Relaxed point defects in Zn2SnO4 (Imma)

Each is one defect in a periodic cell, named by the atoms that it adds and removes. Nearby atoms may have rearranged, and its site needn't be the most stable one. Unless it was free, the lattice is the bulk crystal's, which may come from another functional.

One interstitial B atom (BO40Sn10Zn20), relaxed in r2SCAN with the lattice free:
71
Lattice="-0.0725 -0.0406 8.7687 -8.9652 3.2813 -13.0922 -20.7689 -2.8131 -39.2685" pbc="T T T"
O -26.87 0.491 -45.858
O -25.315 -1.087 -43.544
O -23.748 0.492 -41.648
O -26.727 0.494 -41.125
Zn -23.518 -1.185 -40.729
O -22.03 -1.219 -39.458
Sn -26.802 0.45 -39.075
O -25.243 -1.068 -38.986
B -24.288 -1.08 -37.936
O -20.667 -2.753 -37.27
O -23.955 0.091 -37.226
Zn -21.983 -1.332 -36.833
O -19.19 -1.252 -34.909
O -22.389 -1.065 -34.919
Sn -23.902 0.312 -34.945
Zn -20.805 -1.152 -33.683
O -20.795 0.493 -32.592
Zn -17.801 -1.134 -31.743
Sn -20.719 -2.836 -30.583
O -19.369 -1.255 -30.484
Sn -20.804 0.306 -30.527
O -19.41 1.834 -30.54
Zn -17.808 1.721 -29.326
O -20.826 0.157 -28.471
Zn -19.228 -1.318 -28.351
Zn -16.268 -1.37 -28.291
O -17.78 0.105 -28.192
O -19.25 1.852 -26.167
O -16.441 -1.28 -26.121
Sn -17.861 0.28 -26.142
O -16.432 1.808 -26.131
Zn -14.776 -1.26 -25.04
O -17.896 0.425 -24.097
Zn -16.396 1.823 -23.915
O -14.915 0.29 -23.832
O -13.507 -1.423 -21.904
O -16.262 -1.382 -21.808
Sn -14.854 0.169 -21.798
O -13.445 1.743 -21.805
O -16.249 1.751 -21.758
O -14.847 0 -19.759
Zn -13.328 -1.384 -19.633
O -11.824 0.166 -19.473
Zn -14.913 1.583 -18.589
O -13.229 -1.422 -17.434
Sn -11.795 0.164 -17.395
O -13.423 1.469 -17.29
O -11.923 0.241 -15.334
Zn -13.567 1.704 -15.288
O -8.873 0.076 -15.135
Zn -10.812 1.831 -14.973
Zn -11.898 -1.449 -14.279
Sn -8.83 0.113 -13.134
O -10.25 1.714 -13.071
Zn -11.921 1.781 -11.832
O -8.882 0 -11.092
Zn -10.431 -1.388 -10.906
Zn -8.999 1.651 -10.11
O -7.224 1.636 -8.74
Sn -5.868 0.025 -8.554
O -10.267 1.469 -8.577
Zn -8.597 1.604 -7.387
O -5.83 -0.021 -6.551
O -9.143 3.205 -6.444
Zn -6.007 1.654 -5.648
Sn -3.131 -0.015 -4.496
O -7.509 1.668 -4.281
Zn -5.975 1.628 -2.814
O -3.114 -0.04 -2.355
O -5.971 -0.057 -1.841
O -2.887 0.572 1.613
